Relaxed structures: Cu3Sn with Ni on 6 of 30 Cu sites

The cell and atoms relaxed within their starting symmetry. The learned potential PET-MAD chose the sites of any additives.

The crystal (Cu24Ni6Sn10), relaxed in r2SCAN:
{"group": "Pm", "cell": {"a": 5.447, "b": 4.288, "c": 23.56, "beta": 96.64}, "sites": [["Cu", "1a", 0.0336, 0, 0.0587], ["Cu", "1a", 0.0382, 0, 0.5668], ["Cu", "1a", 0.1357, 0, 0.2653], ["Cu", "1a", 0.2216, 0, 0.9643], ["Cu", "1a", 0.2228, 0, 0.4635], ["Cu", "1a", 0.339, 0, 0.659], ["Cu", "1a", 0.3436, 0, 0.1719], ["Cu", "1a", 0.4179, 0, 0.8551], ["Cu", "1a", 0.4268, 0, 0.3711], ["Cu", "1a", 0.6275, 0, 0.763], ["Cu", "1a", 0.7486, 0, 0.9661], ["Cu", "1a", 0.8368, 0, 0.1712], ["Cu", "1b", 0.1579, 0.5, 0.829], ["Cu", "1b", 0.2542, 0.5, 0.0281], ["Cu", "1b", 0.3666, 0.5, 0.2355], ["Cu", "1b", 0.5726, 0.5, 0.6332], ["Cu", "1b", 0.5737, 0.5, 0.1412], ["Cu", "1b", 0.6631, 0.5, 0.3463], ["Cu", "1b", 0.7796, 0.5, 0.5408], ["Cu", "1b", 0.781, 0.5, 0.0287], ["Cu", "1b", 0.8598, 0.5, 0.7368], ["Cu", "1b", 0.874, 0.5, 0.2337], ["Cu", "1b", 0.9667, 0.5, 0.437], ["Cu", "1b", 0.9693, 0.5, 0.9337], ["Ni", "1a", 0.1251, 0, 0.7621], ["Ni", "1a", 0.5404, 0, 0.5663], ["Ni", "1a", 0.93, 0, 0.3705], ["Ni", "1b", 0.0732, 0.5, 0.6336], ["Ni", "1b", 0.4612, 0.5, 0.4381], ["Ni", "1b", 0.6583, 0.5, 0.8295], ["Sn", "1a", 0.5365, 0, 0.0681], ["Sn", "1a", 0.6432, 0, 0.2731], ["Sn", "1a", 0.7229, 0, 0.4675], ["Sn", "1a", 0.8434, 0, 0.6638], ["Sn", "1a", 0.9199, 0, 0.86], ["Sn", "1b", 0.0713, 0.5, 0.1328], ["Sn", "1b", 0.1591, 0.5, 0.3388], ["Sn", "1b", 0.2795, 0.5, 0.5365], ["Sn", "1b", 0.3553, 0.5, 0.7322], ["Sn", "1b", 0.4701, 0.5, 0.9275]]}
